Relaxed structures from a DFT study of 4H-SiC (P63mc) with N on 6.25% of the C sites (3.0×10²¹ cm⁻³); periodic array of neutral dopants, site beside 4 Si (quasi-cubic), at the undoped r2SCAN lattice

They can include metastable forms, forms that only their symmetry keeps from distorting, and reference structures, such as a clean host or a free molecule. Many lattices were held, and may come from another functional.

A doped cell (Si16C15N), relaxed in r2SCAN on the undoped crystal's lattice:
{"group": "P3m1", "cell": {"a": 6.156, "c": 10.077}, "sites": [["C", "1a", 0, 0, 0.187], ["C", "1a", 0, 0, 0.6877], ["C", "1b", "1/3", "2/3", 0.9379], ["C", "3d", 0.1657, 0.3313, 0.4374], ["C", "3d", 0.3335, 0.1667, 0.9381], ["C", "3d", 0.5005, 0.0009, 0.1893], ["C", "3d", 0.5011, 0.0023, 0.6864], ["N", "1c", "2/3", "1/3", 0.4376], ["Si", "1a", 0, 0, 0.5013], ["Si", "1a", 0, 0, 0.9995], ["Si", "1b", "1/3", "2/3", 0.7475], ["Si", "1c", "2/3", "1/3", 0.2483], ["Si", "3d", 0.0074, 0.5037, 0.5015], ["Si", "3d", 0.1661, 0.3321, 0.2494], ["Si", "3d", 0.3337, 0.1669, 0.7502], ["Si", "3d", 0.5003, 0.0007, 0.9999]]}

A doped cell (Si16C15N), relaxed in r2SCAN on the undoped crystal's lattice:
{"group": "P3m1", "cell": {"a": 6.156, "c": 10.077}, "sites": [["C", "1a", 0, 0, 0.6878], ["C", "1b", "1/3", "2/3", 0.9381], ["C", "1c", "2/3", "1/3", 0.4373], ["C", "3d", 0.1659, 0.3319, 0.4369], ["C", "3d", 0.3321, 0.1661, 0.9395], ["C", "3d", 0.5, 0.0001, 0.6877], ["C", "3d", 0.5005, 0.0009, 0.1868], ["N", "1a", 0, 0, 0.1871], ["Si", "1a", 0, 0, 0.5009], ["Si", "1a", 0, 0, 0.9986], ["Si", "1b", "1/3", "2/3", 0.7499], ["Si", "1c", "2/3", "1/3", 0.2496], ["Si", "3d", 0, 0.5, 0.9997], ["Si", "3d", 0.1704, 0.3408, 0.2511], ["Si", "3d", 0.3331, 0.1666, 0.7502], ["Si", "3d", 0.5003, 0.0006, 0.5002]]}
